Relaxed structures from a DFT study of one Bi atom on free-standing monolayer 1H-MoS2 with one Mo vacancy

They can include metastable forms and reference structures, such as a clean host or a free molecule. Learned potentials proposed many of the starting structures, and made any amorphous part.

A slab (BiMo26S54, net moment 1 μB), relaxed in r2SCAN+rVV10:
81
Lattice="14.2758 8.2421 0 -14.2758 8.2421 0 0 0 17" pbc="T T F"
S -7.932 4.579 6.242
S -4.745 4.558 6.248
S 4.743 4.558 6.248
S 7.93 4.579 6.242
S -6.345 7.316 6.224
S -3.165 7.331 6.224
S -0.001 7.326 6.242
S 3.163 7.332 6.224
S 6.343 7.316 6.224
S -7.957 10.071 6.248
S -4.768 10.078 6.224
S -1.576 10.096 6.248
S 1.574 10.096 6.248
S 4.766 10.078 6.224
S 7.955 10.071 6.248
S -3.12 1.801 6.339
S 3.118 1.8 6.338
S -1.581 4.563 6.289
S 1.578 4.564 6.289
S -9.535 7.328 6.289
S 9.532 7.328 6.289
S -3.164 12.834 6.289
S 3.162 12.834 6.289
S -0.001 12.882 6.338
S -0.001 1.761 6.558
S -12.752 7.361 6.558
S 12.749 7.361 6.558
Mo -4.755 2.745 7.834
Mo 4.753 2.745 7.834
Mo -9.494 5.481 7.829
Mo -6.336 5.489 7.79
Mo -3.183 5.522 7.803
Mo -0.001 5.522 7.829
Mo 3.181 5.522 7.803
Mo 6.334 5.489 7.79
Mo 9.492 5.481 7.829
Mo -7.904 8.237 7.803
Mo -4.76 8.242 7.775
Mo 4.757 8.242 7.775
Mo 7.901 8.237 7.803
Mo -1.587 8.253 7.79
Mo 1.585 8.253 7.79
Mo -6.356 10.984 7.79
Mo -3.192 10.967 7.803
Mo -0.001 10.994 7.834
Mo 3.19 10.967 7.803
Mo 6.354 10.984 7.79
Mo -1.604 2.806 7.918
Mo 1.603 2.806 7.917
Mo -11.045 8.227 7.917
Mo 11.042 8.228 7.917
Mo -1.63 13.692 7.918
Mo 1.628 13.692 7.917
S -6.317 7.319 9.345
S 6.315 7.319 9.345
S -3.182 7.355 9.345
S 3.179 7.355 9.345
S -4.781 10.052 9.345
S 4.778 10.052 9.345
S -3.201 1.847 9.437
S 3.199 1.848 9.437
S -7.9 4.56 9.359
S -4.765 4.596 9.363
S 4.763 4.596 9.362
S 7.898 4.56 9.359
S -1.624 4.688 9.402
S 1.622 4.688 9.402
S -9.405 7.303 9.402
S 9.403 7.303 9.402
S -0.001 7.363 9.359
S -7.915 10.069 9.362
S -1.6 10.06 9.363
S 1.597 10.06 9.363
S 7.912 10.069 9.363
S -3.25 12.734 9.402
S 3.247 12.734 9.402
S -0.001 12.788 9.437
S 0 2.255 9.695
S 12.321 7.115 9.694
S 1.952 15.355 9.694
Bi -0.001 -0.001 10.776

A slab (BiMo26S54, net moment 1 μB), relaxed in r2SCAN+rVV10:
81
Lattice="14.2758 8.2421 0 -14.2758 8.2421 0 0 0 17" pbc="T T F"
S -0.021 2.118 6.902
S -7.887 4.554 6.938
S -4.743 4.577 6.942
S 4.741 4.581 6.943
S 7.882 4.551 6.937
S -1.608 4.704 6.927
S 1.604 4.674 6.933
S 12.441 7.183 6.91
S -9.427 7.295 6.933
S -6.319 7.307 6.935
S 6.312 7.308 6.936
S 9.404 7.283 6.926
S -3.175 7.366 6.935
S 0 7.378 6.938
S 3.168 7.359 6.935
S -7.939 10.058 6.943
S -4.791 10.055 6.936
S -1.59 10.09 6.943
S 1.592 10.089 6.942
S 4.791 10.052 6.936
S 7.943 10.063 6.943
S -3.268 12.746 6.926
S 3.27 12.74 6.927
S 1.823 15.407 6.902
S 3.176 1.834 6.957
S 11.12 10.06 6.972
S -0.003 12.844 6.972
Bi 0.044 0.026 8.5
Mo -4.749 2.744 8.5
Mo 4.755 2.746 8.5
Mo -1.602 2.915 8.5
Mo 1.629 2.869 8.5
Mo -9.456 5.458 8.5
Mo -6.318 5.483 8.5
Mo 3.175 5.547 8.5
Mo 6.316 5.483 8.5
Mo 9.449 5.456 8.5
Mo -3.183 5.553 8.5
Mo -0.002 5.567 8.5
Mo -10.977 8.219 8.5
Mo -7.885 8.219 8.5
Mo -4.763 8.242 8.5
Mo 4.756 8.239 8.5
Mo 7.879 8.222 8.5
Mo 10.949 8.177 8.5
Mo -1.591 8.273 8.5
Mo 1.589 8.272 8.5
Mo -6.369 10.971 8.5
Mo -3.216 10.955 8.5
Mo 0.002 11 8.5
Mo 3.217 10.951 8.5
Mo 6.368 10.971 8.5
Mo -1.722 13.637 8.5
Mo 1.725 13.639 8.5
S 3.176 1.834 10.043
S 11.12 10.06 10.028
S -0.003 12.844 10.028
S -0.021 2.118 10.098
S -7.887 4.554 10.062
S -4.743 4.577 10.058
S 4.741 4.581 10.057
S 7.882 4.551 10.063
S -1.608 4.704 10.072
S 1.604 4.674 10.067
S 12.441 7.183 10.09
S -9.426 7.295 10.067
S -6.319 7.307 10.065
S 6.312 7.308 10.064
S 9.404 7.283 10.074
S -3.175 7.366 10.064
S 0 7.378 10.062
S 3.168 7.359 10.065
S -7.939 10.058 10.057
S -4.791 10.055 10.064
S -1.59 10.09 10.057
S 1.592 10.089 10.058
S 4.791 10.052 10.064
S 7.943 10.063 10.057
S -3.268 12.746 10.074
S 3.27 12.74 10.073
S 1.823 15.407 10.098
